Relaxed crystal structures

CaRh3Ga2 (P6/mmm), relaxed in r2SCAN:
{"group": "P6/mmm", "cell": {"a": 5.581, "c": 3.797}, "sites": [["Ca", "1a", 0, 0, 0], ["Rh", "3g", 0.5, 0, 0.5], ["Ga", "2c", "1/3", "2/3", 0]]}

Ca4AuGa3 (Pmm2), relaxed in r2SCAN:
{"group": "Pmm2", "cell": {"a": 4.142, "b": 4.383, "c": 11.351}, "sites": [["Ca", "1a", 0, 0, 0], ["Ca", "1b", 0, 0.5, 0.2913], ["Ca", "1c", 0.5, 0, 0.5036], ["Ca", "1d", 0.5, 0.5, 0.7926], ["Au", "1a", 0, 0, 0.7116], ["Ga", "1b", 0, 0.5, 0.5811], ["Ga", "1c", 0.5, 0, 0.2148], ["Ga", "1d", 0.5, 0.5, 0.0796]]}

Ca4AuGa3 (Pmm2), relaxed in PBEsol:
{"group": "Pmm2", "cell": {"a": 4.033, "b": 4.381, "c": 11.318}, "sites": [["Ca", "1a", 0, 0, 0], ["Ca", "1b", 0, 0.5, 0.2965], ["Ca", "1c", 0.5, 0, 0.5061], ["Ca", "1d", 0.5, 0.5, 0.7958], ["Au", "1a", 0, 0, 0.7148], ["Ga", "1b", 0, 0.5, 0.5833], ["Ga", "1c", 0.5, 0, 0.2176], ["Ga", "1d", 0.5, 0.5, 0.082]]}

CaRu2Ga2B (P4/mmm), relaxed in r2SCAN:
{"group": "P4/mmm", "cell": {"a": 4.168, "c": 5.477}, "sites": [["Ca", "1a", 0, 0, 0], ["Ru", "2e", 0, 0.5, 0.5], ["Ga", "2h", 0.5, 0.5, 0.2327], ["B", "1b", 0, 0, 0.5]]}

Ca2Au4Ga3 (Cmce), relaxed in r2SCAN:
{"group": "Cmce", "cell": {"a": 5.806, "b": 15.635, "c": 7.827}, "sites": [["Ca", "8f", 0, 0.1076, 0.4071], ["Au", "8e", 0.25, 0.4421, 0.25], ["Au", "8f", 0, 0.1825, 0.0283], ["Ga", "4a", 0, 0, 0], ["Ga", "8e", 0.25, 0.2717, 0.25]]}

Ca2Au4Ga3 (C2/m), relaxed in r2SCAN:
{"group": "C2/m", "cell": {"a": 10.018, "b": 4.525, "c": 8.607, "beta": 114.51}, "sites": [["Ca", "4i", 0.5051, 0, 0.2712], ["Au", "4i", 0.2513, 0, 0.901], ["Au", "4i", 0.2179, 0, 0.3009], ["Ga", "4i", 0.1414, 0, 0.5607], ["Ga", "2a", 0, 0, 0]]}

Ca2PdGa3 (Cm), relaxed in r2SCAN:
{"group": "Cm", "cell": {"a": 10.505, "b": 4.376, "c": 7.225, "beta": 131.76}, "sites": [["Ca", "2a", 0, 0, 0], ["Ca", "2a", 0.1023, 0, 0.6019], ["Pd", "2a", 0.3904, 0, 0.5863], ["Ga", "2a", 0.3851, 0, 0.2041], ["Ga", "2a", 0.7064, 0, 0.0124], ["Ga", "2a", 0.7215, 0, 0.4069]]}

Ca3Ir2Ga2 (Pbcm), relaxed in r2SCAN:
{"group": "Pbcm", "cell": {"a": 5.748, "b": 7.773, "c": 13.786}, "sites": [["Ca", "4d", 0.1282, 0.2417, 0.25], ["Ca", "8e", 0.3592, 0.6068, 0.5962], ["Ir", "8e", 0.1434, 0.5264, 0.0925], ["Ga", "4c", 0.0968, 0.25, 0], ["Ga", "4d", 0.3358, 0.5864, 0.25]]}

Ca2PdGa3 (Imm2), no spin, relaxed in r2SCAN:
{"group": "Imm2", "cell": {"a": 7.743, "b": 4.321, "c": 7.765}, "sites": [["Ca", "4c", 0.2528, 0, 0], ["Pd", "2a", 0, 0, 0.3361], ["Ga", "2a", 0, 0, 0.6647], ["Ga", "2b", 0, 0.5, 0.1709], ["Ga", "2b", 0, 0.5, 0.8354]]}
